Relaxed structures from a DFT study of an adlayer of atomic H on Co(0001)

They can include metastable forms and reference structures, such as a clean host or a free molecule. Learned potentials proposed many of the starting structures, and made any amorphous part.

A slab (Co64H16, net moment 99 μB), relaxed in rev-vdW-DF2 with the first 32 atoms held:
80
Lattice="9.913 0 0 -4.9565 8.5849 0 0 0 20" pbc="T T F"
Co 0 1.431 6
Co 2.478 1.431 6
Co 4.957 1.431 6
Co 7.435 1.431 6
Co -1.239 3.577 6
Co 1.239 3.577 6
Co 3.717 3.577 6
Co 6.196 3.577 6
Co -2.478 5.723 6
Co 0 5.723 6
Co 2.478 5.723 6
Co 4.957 5.723 6
Co -3.717 7.87 6
Co -1.239 7.87 6
Co 1.239 7.87 6
Co 3.717 7.87 6
Co 1.239 0.715 8.001
Co 3.717 0.715 8.001
Co 6.196 0.715 8.001
Co 8.674 0.715 8.001
Co 0 2.862 8.001
Co 2.478 2.862 8.001
Co 4.957 2.862 8.001
Co 7.435 2.862 8.001
Co -1.239 5.008 8.001
Co 1.239 5.008 8.001
Co 3.717 5.008 8.001
Co 6.196 5.008 8.001
Co -2.478 7.154 8.001
Co 0 7.154 8.001
Co 2.478 7.154 8.001
Co 4.957 7.154 8.001
Co -0.003 1.433 10.02
Co 2.476 1.433 10.02
Co 4.954 1.433 10.02
Co 7.432 1.433 10.02
Co -1.242 3.579 10.02
Co 1.236 3.579 10.02
Co 3.715 3.579 10.02
Co 6.193 3.579 10.02
Co -2.481 5.725 10.02
Co -0.003 5.725 10.02
Co 2.476 5.725 10.02
Co 4.954 5.725 10.02
Co -3.72 7.872 10.02
Co -1.242 7.871 10.02
Co 1.237 7.872 10.02
Co 3.715 7.872 10.02
Co 1.236 0.718 12.002
Co 3.714 0.718 12.001
Co 6.192 0.718 12.002
Co 8.671 0.718 12.002
Co -0.004 2.865 12.002
Co 2.475 2.864 12.002
Co 4.953 2.864 12.002
Co 7.431 2.864 12.002
Co -1.242 5.011 12.002
Co 1.236 5.011 12.002
Co 3.714 5.011 12.002
Co 6.192 5.011 12.002
Co -2.482 7.157 12.002
Co -0.003 7.157 12.001
Co 2.475 7.157 12.002
Co 4.953 7.157 12.002
H 2.472 0.004 12.921
H 4.951 0.004 12.921
H 7.429 0.004 12.921
H 9.907 0.005 12.921
H 1.233 2.151 12.921
H 3.711 2.151 12.921
H 6.189 2.151 12.921
H 8.667 2.151 12.921
H -0.007 4.297 12.921
H 2.472 4.297 12.921
H 4.95 4.297 12.921
H 7.427 4.298 12.921
H -1.246 6.443 12.921
H 1.233 6.443 12.921
H 3.711 6.443 12.921
H 6.189 6.443 12.921

A slab (Co64H16, net moment 99 μB), relaxed in rev-vdW-DF2 with the first 32 atoms held:
80
Lattice="9.913 0 0 -4.9565 8.5849 0 0 0 20" pbc="T T F"
Co 0 1.431 6
Co 2.478 1.431 6
Co 4.957 1.431 6
Co 7.435 1.431 6
Co -1.239 3.577 6
Co 1.239 3.577 6
Co 3.717 3.577 6
Co 6.196 3.577 6
Co -2.478 5.723 6
Co 0 5.723 6
Co 2.478 5.723 6
Co 4.957 5.723 6
Co -3.717 7.87 6
Co -1.239 7.87 6
Co 1.239 7.87 6
Co 3.717 7.87 6
Co 1.239 0.715 8.001
Co 3.717 0.715 8.001
Co 6.196 0.715 8.001
Co 8.674 0.715 8.001
Co 0 2.862 8.001
Co 2.478 2.862 8.001
Co 4.957 2.862 8.001
Co 7.435 2.862 8.001
Co -1.239 5.008 8.001
Co 1.239 5.008 8.001
Co 3.717 5.008 8.001
Co 6.196 5.008 8.001
Co -2.478 7.154 8.001
Co 0 7.154 8.001
Co 2.478 7.154 8.001
Co 4.957 7.154 8.001
Co -0.002 1.42 10.022
Co 2.479 1.43 10.025
Co 4.955 1.432 10.022
Co 7.431 1.43 10.025
Co -1.268 3.561 9.992
Co 1.265 3.562 9.993
Co 3.718 3.577 10.025
Co 6.191 3.577 10.025
Co -2.49 5.73 10.021
Co 2.487 5.731 10.022
Co 4.955 5.723 10.026
Co -0.001 5.757 9.993
Co -3.718 7.872 10.026
Co -1.241 7.873 10.025
Co 1.238 7.873 10.025
Co 3.715 7.871 10.026
H -0.005 4.295 11.099
Co 1.237 0.717 12.012
Co 3.716 0.716 12
Co 6.193 0.717 12.002
Co 8.671 0.717 12.009
Co -0.002 2.824 11.989
Co 2.472 2.865 12.015
Co 4.955 2.862 12
Co 7.435 2.865 12.014
Co -1.275 5.029 11.986
Co 1.271 5.028 11.989
Co 3.714 5.008 12.012
Co 6.194 5.008 12.011
Co -2.48 7.154 12.011
Co -0.003 7.152 12.014
Co 2.475 7.155 12.009
Co 4.954 7.155 12.004
H 2.476 0.004 12.925
H 4.952 0.003 12.923
H 7.428 0.003 12.925
H 9.907 0.001 12.925
H 3.711 2.149 12.919
H 6.191 2.148 12.923
H -1.245 2.166 12.939
H 1.235 2.164 12.94
H -2.47 4.286 12.939
H 2.461 4.287 12.94
H 4.952 4.292 12.925
H -1.23 6.434 12.939
H 1.219 6.433 12.939
H 3.713 6.444 12.925
H 6.188 6.443 12.925

A slab (Co64H16, net moment 98.9 μB), relaxed in rev-vdW-DF2 with the first 32 atoms held:
80
Lattice="9.913 0 0 -4.9565 8.5849 0 0 0 20" pbc="T T F"
Co 0 1.431 6
Co 2.478 1.431 6
Co 4.957 1.431 6
Co 7.435 1.431 6
Co -1.239 3.577 6
Co 1.239 3.577 6
Co 3.717 3.577 6
Co 6.196 3.577 6
Co -2.478 5.723 6
Co 0 5.723 6
Co 2.478 5.723 6
Co 4.957 5.723 6
Co -3.717 7.87 6
Co -1.239 7.87 6
Co 1.239 7.87 6
Co 3.717 7.87 6
Co 1.239 0.715 8.001
Co 3.717 0.715 8.001
Co 6.196 0.715 8.001
Co 8.674 0.715 8.001
Co 0 2.862 8.001
Co 2.478 2.862 8.001
Co 4.957 2.862 8.001
Co 7.435 2.862 8.001
Co -1.239 5.008 8.001
Co 1.239 5.008 8.001
Co 3.717 5.008 8.001
Co 6.196 5.008 8.001
Co -2.478 7.154 8.001
Co 0 7.154 8.001
Co 2.478 7.154 8.001
Co 4.957 7.154 8.001
Co -0.001 1.435 10.024
Co 2.475 1.43 10.01
Co 4.959 1.429 10.01
Co 7.433 1.435 10.024
Co -1.242 3.577 10.025
Co 1.23 3.577 10.024
Co 3.716 3.575 10.013
Co 6.2 3.578 10.025
Co -2.478 5.723 10.029
Co -0.005 5.723 10.028
Co 2.446 5.705 9.992
Co 4.985 5.707 9.994
Co -3.715 7.872 10.025
Co -1.241 7.866 10.023
Co 1.234 7.872 10.024
Co 3.716 7.905 9.992
H 3.715 6.437 10.967
Co 1.253 0.724 12.003
Co 3.716 0.736 11.958
Co 6.182 0.723 12.004
Co 8.674 0.726 12.005
Co -0.002 2.862 12.007
Co 2.491 2.853 11.957
Co 4.938 2.852 11.96
Co 7.431 2.862 12.009
Co -1.243 5.008 12.008
Co 1.23 5.002 12.015
Co 3.716 4.976 12.043
Co 6.198 5.002 12.017
Co -2.479 7.159 12.008
Co -0.002 7.158 12.008
Co 2.465 7.16 12.036
Co 4.97 7.162 12.039
H 0.012 0.006 12.927
H 2.481 0.032 12.917
H 4.948 0.03 12.916
H 7.417 0.005 12.925
H 1.257 2.139 12.914
H 6.166 2.138 12.917
H 8.669 2.15 12.931
H -0.014 4.291 12.933
H 2.5 4.271 12.934
H 4.923 4.266 12.938
H 7.433 4.292 12.935
H -3.72 6.45 12.94
H -1.245 6.443 12.925
H 1.236 6.452 12.937
H 3.713 6.432 12.982

A slab (Co64H16, net moment 98.8 μB), relaxed in rev-vdW-DF2 with the first 32 atoms held:
80
Lattice="9.913 0 0 -4.9565 8.5849 0 0 0 20" pbc="T T F"
Co 0 1.431 6
Co 2.478 1.431 6
Co 4.957 1.431 6
Co 7.435 1.431 6
Co -1.239 3.577 6
Co 1.239 3.577 6
Co 3.717 3.577 6
Co 6.196 3.577 6
Co -2.478 5.723 6
Co 0 5.723 6
Co 2.478 5.723 6
Co 4.957 5.723 6
Co -3.717 7.87 6
Co -1.239 7.87 6
Co 1.239 7.87 6
Co 3.717 7.87 6
Co 1.239 0.715 8.001
Co 3.717 0.715 8.001
Co 6.196 0.715 8.001
Co 8.674 0.715 8.001
Co 0 2.862 8.001
Co 2.478 2.862 8.001
Co 4.957 2.862 8.001
Co 7.435 2.862 8.001
Co -1.239 5.008 8.001
Co 1.239 5.008 8.001
Co 3.717 5.008 8.001
Co 6.196 5.008 8.001
Co -2.478 7.154 8.001
Co 0 7.154 8.001
Co 2.478 7.154 8.001
Co 4.957 7.154 8.001
Co -0.001 1.438 10.014
Co 2.48 1.434 10.022
Co 4.955 1.431 10.027
Co 7.429 1.437 10.024
Co -1.241 3.578 10.022
Co 1.234 3.575 10.025
Co 3.715 3.574 10.029
Co 6.197 3.578 10.028
Co -2.477 5.723 10.025
Co -0.006 5.722 10.023
Co 2.442 5.704 9.989
Co 4.983 5.704 9.997
Co -3.712 7.871 10.014
Co -1.24 7.87 10.022
Co 1.235 7.872 10.024
Co 3.714 7.904 9.989
H 3.686 6.427 10.958
Co 1.223 0.71 11.962
Co 3.715 0.715 12.005
Co 6.197 0.716 12.007
Co 8.688 0.718 11.969
Co -0.002 2.849 12.005
Co 2.474 2.861 12.007
Co 4.954 2.862 12.007
Co 7.435 2.865 12.008
Co -1.241 5.007 12
Co 1.229 5.004 12.007
Co 3.717 4.997 12.048
Co 6.201 5.008 12.015
Co -2.489 7.163 12.005
Co 0.001 7.156 11.998
Co 2.483 7.173 12.045
Co 4.971 7.189 11.998
H -1.224 2.143 12.925
H 1.213 2.132 12.919
H 3.712 2.148 12.923
H 6.191 2.15 12.924
H -2.473 4.297 12.931
H -0.011 4.284 12.922
H 2.474 4.291 12.938
H 4.947 4.29 12.942
H -1.249 6.446 12.911
H -3.719 6.475 12.931
H 1.243 6.452 12.927
H -2.506 8.579 12.917
H -0.004 8.582 12.921
H 2.494 8.577 12.937
H 3.713 6.477 12.988

A slab (Co64H18, net moment 97.8 μB), relaxed in rev-vdW-DF2 with the first 32 atoms held:
82
Lattice="9.913 0 0 -4.9565 8.5849 0 0 0 20" pbc="T T F"
Co 0 1.431 6
Co 2.478 1.431 6
Co 4.957 1.431 6
Co 7.435 1.431 6
Co -1.239 3.577 6
Co 1.239 3.577 6
Co 3.717 3.577 6
Co 6.196 3.577 6
Co -2.478 5.723 6
Co 0 5.723 6
Co 2.478 5.723 6
Co 4.957 5.723 6
Co -3.717 7.87 6
Co -1.239 7.87 6
Co 1.239 7.87 6
Co 3.717 7.87 6
Co 1.239 0.715 8.001
Co 3.717 0.715 8.001
Co 6.196 0.715 8.001
Co 8.674 0.715 8.001
Co 0 2.862 8.001
Co 2.478 2.862 8.001
Co 4.957 2.862 8.001
Co 7.435 2.862 8.001
Co -1.239 5.008 8.001
Co 1.239 5.008 8.001
Co 3.717 5.008 8.001
Co 6.196 5.008 8.001
Co -2.478 7.154 8.001
Co 0 7.154 8.001
Co 2.478 7.154 8.001
Co 4.957 7.154 8.001
Co 2.48 1.433 10.023
Co 4.956 1.431 10.021
Co 7.43 1.436 10.026
Co -0.002 1.466 9.996
Co -1.241 3.581 10.022
Co 1.235 3.579 10.024
Co 3.716 3.574 10.023
Co 6.198 3.575 10.023
Co -2.474 5.721 10.026
Co -0.005 5.723 10.022
Co 2.447 5.708 9.996
Co 4.985 5.702 9.993
Co -3.685 7.856 9.993
Co -1.237 7.868 10.023
Co 1.232 7.871 10.026
Co 3.687 7.887 9.966
H 3.723 6.448 10.979
H 4.951 8.576 10.979
Co 1.251 0.724 12.041
Co 3.717 0.717 11.998
Co 6.194 0.716 12.002
Co -0.004 2.873 12.008
Co 2.478 2.862 11.998
Co 4.955 2.861 11.998
Co 7.433 2.864 12.002
Co -1.241 5.009 12.002
Co 1.227 5.005 12.008
Co 3.715 4.993 12.041
Co 6.201 5.004 12.008
Co -2.472 7.151 12.008
Co -0.003 7.154 12.002
Co 8.659 0.736 12.052
Co 2.452 7.157 12.052
Co 4.963 7.15 12.084
H 2.48 0.011 12.933
H 4.951 0.004 12.916
H 1.243 2.148 12.932
H 3.715 2.147 12.914
H 6.19 2.149 12.916
H 8.662 2.159 12.946
H -2.478 4.293 12.927
H -0.012 4.299 12.935
H 2.478 4.288 12.932
H 4.948 4.285 12.933
H -1.239 6.438 12.927
H 1.222 6.442 12.946
H 7.42 0.009 12.952
H 3.723 6.435 13.009
H 6.188 6.443 12.951
H -4.951 8.582 13.009

A slab (Co64H18, net moment 97.8 μB), relaxed in rev-vdW-DF2 with the first 32 atoms held:
82
Lattice="9.913 0 0 -4.9565 8.5849 0 0 0 20" pbc="T T F"
Co 0 1.431 6
Co 2.478 1.431 6
Co 4.957 1.431 6
Co 7.435 1.431 6
Co -1.239 3.577 6
Co 1.239 3.577 6
Co 3.717 3.577 6
Co 6.196 3.577 6
Co -2.478 5.723 6
Co 0 5.723 6
Co 2.478 5.723 6
Co 4.957 5.723 6
Co -3.717 7.87 6
Co -1.239 7.87 6
Co 1.239 7.87 6
Co 3.717 7.87 6
Co 1.239 0.715 8.001
Co 3.717 0.715 8.001
Co 6.196 0.715 8.001
Co 8.674 0.715 8.001
Co 0 2.862 8.001
Co 2.478 2.862 8.001
Co 4.957 2.862 8.001
Co 7.435 2.862 8.001
Co -1.239 5.008 8.001
Co 1.239 5.008 8.001
Co 3.717 5.008 8.001
Co 6.196 5.008 8.001
Co -2.478 7.154 8.001
Co 0 7.154 8.001
Co 2.478 7.154 8.001
Co 4.957 7.154 8.001
Co 2.483 1.432 10.025
Co 4.955 1.432 10.02
Co 7.427 1.432 10.024
Co -0.001 1.463 9.992
Co -1.271 3.564 9.994
Co 1.267 3.565 9.995
Co 3.719 3.576 10.022
Co 6.191 3.576 10.022
Co -2.48 5.725 10.025
Co 2.477 5.724 10.025
Co 4.955 5.719 10.023
Co -0.002 5.759 9.991
Co -3.69 7.854 9.993
Co -1.238 7.872 10.025
Co 1.235 7.872 10.025
Co 3.686 7.853 9.992
H -0.001 0.001 10.969
H -0.002 4.295 10.971
Co 1.252 0.722 12.042
Co 3.718 0.718 12.002
Co 6.192 0.717 12
Co 8.66 0.722 12.038
Co -0.002 2.856 12.05
Co 2.485 2.859 12.006
Co 4.955 2.861 11.998
Co 7.424 2.858 12.008
Co -1.253 5.017 12.041
Co 1.25 5.018 12.042
Co 3.717 5.007 11.999
Co 6.194 5.007 12
Co 4.956 7.137 12.038
Co -2.472 7.151 12.008
Co -0.002 7.165 12.009
Co 2.469 7.151 12.006
H 2.478 0.009 12.935
H 4.953 0.011 12.927
H 7.427 0.009 12.932
H 1.239 2.142 12.949
H 3.72 2.147 12.924
H 6.184 2.144 12.925
H 8.667 2.141 12.949
H 2.477 4.302 12.933
H 4.953 4.293 12.916
H 7.428 4.3 12.934
H -1.244 6.438 12.943
H 1.236 6.437 12.943
H 3.719 6.435 12.931
H 6.187 6.434 12.933
H -0.004 4.302 12.997
H 4.952 8.583 12.988

A slab (Co64H18, net moment 97.7 μB), relaxed in rev-vdW-DF2 with the first 32 atoms held:
82
Lattice="9.913 0 0 -4.9565 8.5849 0 0 0 20" pbc="T T F"
Co 0 1.431 6
Co 2.478 1.431 6
Co 4.957 1.431 6
Co 7.435 1.431 6
Co -1.239 3.577 6
Co 1.239 3.577 6
Co 3.717 3.577 6
Co 6.196 3.577 6
Co -2.478 5.723 6
Co 0 5.723 6
Co 2.478 5.723 6
Co 4.957 5.723 6
Co -3.717 7.87 6
Co -1.239 7.87 6
Co 1.239 7.87 6
Co 3.717 7.87 6
Co 1.239 0.715 8.001
Co 3.717 0.715 8.001
Co 6.196 0.715 8.001
Co 8.674 0.715 8.001
Co 0 2.862 8.001
Co 2.478 2.862 8.001
Co 4.957 2.862 8.001
Co 7.435 2.862 8.001
Co -1.239 5.008 8.001
Co 1.239 5.008 8.001
Co 3.717 5.008 8.001
Co 6.196 5.008 8.001
Co -2.478 7.154 8.001
Co 0 7.154 8.001
Co 2.478 7.154 8.001
Co 4.957 7.154 8.001
Co 2.474 1.428 10.023
Co 4.954 1.432 10.021
Co 7.433 1.432 10.022
Co 0.011 1.46 9.998
Co -1.241 3.579 10.021
Co 1.238 3.581 10.019
Co 3.716 3.576 10.02
Co 6.194 3.577 10.014
Co -2.478 5.722 10.022
Co -0.002 5.723 10.018
Co 2.476 5.723 10.021
Co 4.957 5.721 10.023
Co -3.688 7.865 9.999
Co -1.238 7.869 10.02
Co 1.237 7.869 10.021
Co 3.697 7.858 10.001
H 0.071 0.043 11.009
Co 3.73 0.713 11.984
Co 6.191 0.714 12
Co 8.638 0.718 12.024
Co -0.012 2.888 11.99
Co 2.481 2.874 11.982
Co 4.955 2.86 11.996
Co 7.429 2.863 11.996
Co -1.241 5.007 12
Co 1.236 5.007 12
Co 3.713 5.003 11.998
Co 6.193 5.002 11.998
Co -2.464 7.131 11.991
Co 2.468 7.149 12.008
Co 4.94 7.121 12.027
Co -0.003 7.152 11.999
Co 1.235 0.712 12.253
H 4.954 -0.001 12.92
H 7.417 0.004 12.938
H 3.715 2.148 12.904
H 6.189 2.146 12.916
H 8.66 2.15 12.92
H 1.23 2.17 12.948
H -0.006 4.305 12.929
H 2.471 4.296 12.919
H 4.95 4.29 12.916
H 7.429 4.293 12.918
H -1.236 6.434 12.928
H 1.225 6.435 12.924
H 3.708 6.424 12.939
H 6.189 6.426 12.921
H 9.897 0.002 13.03
H -2.461 8.573 12.951
H 1.268 0.724 13.724

A slab (Co64H18, net moment 97.6 μB), relaxed in rev-vdW-DF2 with the first 32 atoms held:
82
Lattice="9.913 0 0 -4.9565 8.5849 0 0 0 20" pbc="T T F"
Co 0 1.431 6
Co 2.478 1.431 6
Co 4.957 1.431 6
Co 7.435 1.431 6
Co -1.239 3.577 6
Co 1.239 3.577 6
Co 3.717 3.577 6
Co 6.196 3.577 6
Co -2.478 5.723 6
Co 0 5.723 6
Co 2.478 5.723 6
Co 4.957 5.723 6
Co -3.717 7.87 6
Co -1.239 7.87 6
Co 1.239 7.87 6
Co 3.717 7.87 6
Co 1.239 0.715 8.001
Co 3.717 0.715 8.001
Co 6.196 0.715 8.001
Co 8.674 0.715 8.001
Co 0 2.862 8.001
Co 2.478 2.862 8.001
Co 4.957 2.862 8.001
Co 7.435 2.862 8.001
Co -1.239 5.008 8.001
Co 1.239 5.008 8.001
Co 3.717 5.008 8.001
Co 6.196 5.008 8.001
Co -2.478 7.154 8.001
Co 0 7.154 8.001
Co 2.478 7.154 8.001
Co 4.957 7.154 8.001
Co 2.481 1.433 10.016
Co 4.957 1.43 10.02
Co 7.431 1.433 10.02
Co 0 1.467 9.992
Co -1.24 3.581 10.021
Co 1.241 3.582 10.023
Co 3.716 3.578 10.021
Co 6.195 3.578 10.019
Co -2.476 5.722 10.022
Co -0.002 5.724 10.015
Co 2.475 5.735 10.027
Co 4.955 5.72 10.02
Co 3.676 7.845 10
Co -3.688 7.853 9.993
Co -1.235 7.869 10.023
Co 1.248 7.861 10.028
H 4.944 8.58 10.95
Co 1.253 0.723 12.036
Co 3.716 0.718 11.997
Co 6.189 0.73 11.984
Co 8.668 0.741 12.025
Co -0.001 2.873 12.007
Co 2.48 2.861 11.997
Co 4.958 2.861 11.998
Co 7.434 2.862 12
Co -1.239 5.009 12.001
Co 1.228 4.993 11.981
Co 3.726 4.993 11.984
Co 6.195 5.007 11.998
Co -2.47 7.15 12.008
Co 4.975 7.137 12.026
Co -0.02 7.153 11.981
Co 2.469 7.148 12.202
H 2.478 0.009 12.932
H 4.952 0.003 12.905
H 7.428 0.016 12.948
H 1.245 2.147 12.93
H 3.717 2.15 12.916
H 6.192 2.153 12.918
H 8.663 2.152 12.938
H -0.007 4.301 12.93
H 2.475 4.29 12.904
H 4.957 4.289 12.918
H 7.431 4.295 12.916
H -1.24 6.435 12.929
H 1.218 6.435 12.939
H 6.192 6.432 12.937
H 0.003 0.007 12.98
H 3.728 6.431 12.95
H 2.458 7.133 13.676

A slab (Co64H20, net moment 96.7 μB), relaxed in rev-vdW-DF2 with the first 32 atoms held:
84
Lattice="9.913 0 0 -4.9565 8.5849 0 0 0 20" pbc="T T F"
Co 0 1.431 6
Co 2.478 1.431 6
Co 4.957 1.431 6
Co 7.435 1.431 6
Co -1.239 3.577 6
Co 1.239 3.577 6
Co 3.717 3.577 6
Co 6.196 3.577 6
Co -2.478 5.723 6
Co 0 5.723 6
Co 2.478 5.723 6
Co 4.957 5.723 6
Co -3.717 7.87 6
Co -1.239 7.87 6
Co 1.239 7.87 6
Co 3.717 7.87 6
Co 1.239 0.715 8.001
Co 3.717 0.715 8.001
Co 6.196 0.715 8.001
Co 8.674 0.715 8.001
Co 0 2.862 8.001
Co 2.478 2.862 8.001
Co 4.957 2.862 8.001
Co 7.435 2.862 8.001
Co -1.239 5.008 8.001
Co 1.239 5.008 8.001
Co 3.717 5.008 8.001
Co 6.196 5.008 8.001
Co -2.478 7.154 8.001
Co 0 7.154 8.001
Co 2.478 7.154 8.001
Co 4.957 7.154 8.001
Co -0.002 1.397 9.983
Co 2.476 1.397 9.983
Co 4.954 1.397 9.983
Co 7.433 1.397 9.983
Co -1.239 3.618 9.999
Co 1.239 3.618 9.999
Co 3.717 3.618 9.999
Co 6.196 3.618 9.999
Co -2.479 5.732 10.032
Co -0.001 5.732 10.032
Co 2.478 5.732 10.032
Co 4.956 5.732 10.032
Co -3.719 7.864 10.037
Co -1.24 7.864 10.037
Co 1.238 7.864 10.037
Co 3.716 7.864 10.037
H -1.24 2.157 11
H 1.24 2.155 11
H 3.718 2.155 10.995
H 6.194 2.155 11
Co -1.238 5.015 12.012
Co 1.241 5.015 12.012
Co 3.719 5.014 12.013
Co 6.197 5.015 12.012
Co -2.479 7.147 12.015
Co -0.001 7.147 12.015
Co 2.477 7.147 12.015
Co 4.956 7.147 12.015
Co 1.237 0.682 12.076
Co 3.715 0.683 12.078
Co 6.194 0.682 12.077
Co 8.672 0.682 12.076
Co 0.002 2.866 12.093
Co 2.479 2.866 12.091
Co 4.959 2.866 12.092
Co 7.437 2.866 12.093
H -1.242 6.438 12.936
H 1.236 6.439 12.935
H 3.715 6.438 12.936
H 6.193 6.439 12.935
H -1.242 2.171 13.039
H 1.236 2.17 13.039
H 3.715 2.172 13.037
H 6.194 2.17 13.039
H 0 4.288 12.953
H 2.479 4.288 12.953
H 4.957 4.288 12.953
H 7.436 4.288 12.953
H -2.481 8.556 12.983
H -0.006 8.556 12.983
H 2.474 8.554 12.983
H 4.952 8.554 12.983

A slab (Co64H20, net moment 96.7 μB), relaxed in rev-vdW-DF2 with the first 32 atoms held:
84
Lattice="9.913 0 0 -4.9565 8.5849 0 0 0 20" pbc="T T F"
Co 0 1.431 6
Co 2.478 1.431 6
Co 4.957 1.431 6
Co 7.435 1.431 6
Co -1.239 3.577 6
Co 1.239 3.577 6
Co 3.717 3.577 6
Co 6.196 3.577 6
Co -2.478 5.723 6
Co 0 5.723 6
Co 2.478 5.723 6
Co 4.957 5.723 6
Co -3.717 7.87 6
Co -1.239 7.87 6
Co 1.239 7.87 6
Co 3.717 7.87 6
Co 1.239 0.715 8.001
Co 3.717 0.715 8.001
Co 6.196 0.715 8.001
Co 8.674 0.715 8.001
Co 0 2.862 8.001
Co 2.478 2.862 8.001
Co 4.957 2.862 8.001
Co 7.435 2.862 8.001
Co -1.239 5.008 8.001
Co 1.239 5.008 8.001
Co 3.717 5.008 8.001
Co 6.196 5.008 8.001
Co -2.478 7.154 8.001
Co 0 7.154 8.001
Co 2.478 7.154 8.001
Co 4.957 7.154 8.001
Co -0.006 1.4 9.973
Co 2.501 1.446 9.978
Co 4.932 1.413 10.006
Co 7.433 1.397 9.976
Co -1.238 3.618 9.997
Co 1.244 3.615 10.001
Co 3.717 3.582 10.032
Co 6.191 3.615 9.996
Co -2.478 5.728 10.032
Co 0.002 5.729 10.031
Co 2.478 5.727 10.026
Co 4.952 5.725 10.028
Co -3.747 7.846 9.998
Co -1.214 7.854 10.003
Co 1.238 7.864 10.032
Co 3.713 7.862 10.036
H 2.469 0.009 10.988
H -1.238 2.15 10.991
H 1.23 2.14 10.994
H 6.21 2.156 10.984
Co 4.947 2.868 12.046
Co -1.237 5.016 12.012
Co 1.242 5.017 12.01
Co 3.719 5.008 12.001
Co 6.197 5.016 12.009
Co -2.478 7.136 12.049
Co 0.007 7.147 12.014
Co 2.477 7.149 12.008
Co 4.949 7.146 12.015
Co 1.24 0.702 12.102
Co 3.734 0.712 12.069
Co 6.188 0.692 12.061
Co 8.673 0.684 12.072
Co 0.003 2.87 12.087
Co 2.493 2.881 12.059
Co 7.438 2.87 12.085
H 2.487 4.304 12.945
H 4.951 4.294 12.933
H 7.433 4.288 12.95
H -3.713 6.435 12.946
H -1.246 6.438 12.947
H 1.242 6.44 12.936
H 3.709 6.431 12.928
H -1.243 2.172 13.03
H 1.228 2.154 13.032
H 3.725 2.162 12.972
H 6.199 2.163 13.013
H 0.003 4.289 12.951
H -2.491 8.571 13.031
H 0.005 8.574 12.977
H 2.47 8.563 12.968
H 4.961 8.572 12.983

A slab (Co64H20, net moment 96.8 μB), relaxed in rev-vdW-DF2 with the first 32 atoms held:
84
Lattice="9.913 0 0 -4.9565 8.5849 0 0 0 20" pbc="T T F"
Co 0 1.431 6
Co 2.478 1.431 6
Co 4.957 1.431 6
Co 7.435 1.431 6
Co -1.239 3.577 6
Co 1.239 3.577 6
Co 3.717 3.577 6
Co 6.196 3.577 6
Co -2.478 5.723 6
Co 0 5.723 6
Co 2.478 5.723 6
Co 4.957 5.723 6
Co -3.717 7.87 6
Co -1.239 7.87 6
Co 1.239 7.87 6
Co 3.717 7.87 6
Co 1.239 0.715 8.001
Co 3.717 0.715 8.001
Co 6.196 0.715 8.001
Co 8.674 0.715 8.001
Co 0 2.862 8.001
Co 2.478 2.862 8.001
Co 4.957 2.862 8.001
Co 7.435 2.862 8.001
Co -1.239 5.008 8.001
Co 1.239 5.008 8.001
Co 3.717 5.008 8.001
Co 6.196 5.008 8.001
Co -2.478 7.154 8.001
Co 0 7.154 8.001
Co 2.478 7.154 8.001
Co 4.957 7.154 8.001
Co -0.03 1.416 10.001
Co 2.501 1.447 9.974
Co 4.927 1.416 10.001
Co 7.457 1.447 9.974
Co -1.239 3.584 10.033
Co 1.24 3.613 10.001
Co 3.718 3.584 10.033
Co 6.196 3.613 10.001
Co -2.478 5.723 10.03
Co -0.002 5.724 10.031
Co 2.478 5.723 10.03
Co 4.955 5.724 10.031
Co -3.746 7.846 9.999
Co 1.211 7.846 9.999
Co -1.218 7.851 10.007
Co 3.739 7.851 10.007
H 2.471 0.012 10.989
H 7.427 0.013 10.989
H 1.243 2.142 10.986
H 6.199 2.143 10.986
Co -0.008 2.871 12.047
Co 4.948 2.871 12.047
Co -1.238 5.01 12.006
Co 1.241 5.018 12.011
Co 3.719 5.01 12.006
Co 6.198 5.018 12.011
Co 0 7.146 12.022
Co 4.956 7.146 12.022
Co 1.233 0.711 12.09
Co 3.734 0.714 12.069
Co 6.19 0.711 12.09
Co 8.69 0.714 12.069
Co 2.496 2.883 12.058
Co 7.452 2.883 12.058
Co -2.479 7.138 12.051
Co 2.478 7.138 12.051
H -2.471 4.303 12.947
H -0.005 4.295 12.937
H 2.485 4.303 12.947
H 4.951 4.295 12.937
H -1.252 6.431 12.948
H 3.705 6.431 12.948
H 0.013 0.005 12.984
H 4.97 0.005 12.984
H 1.235 2.147 13.012
H 6.191 2.147 13.012
H -1.231 2.163 12.972
H 3.725 2.163 12.972
H -3.709 6.436 12.955
H 1.247 6.436 12.955
H -2.495 8.58 13.023
H 2.462 8.58 13.023
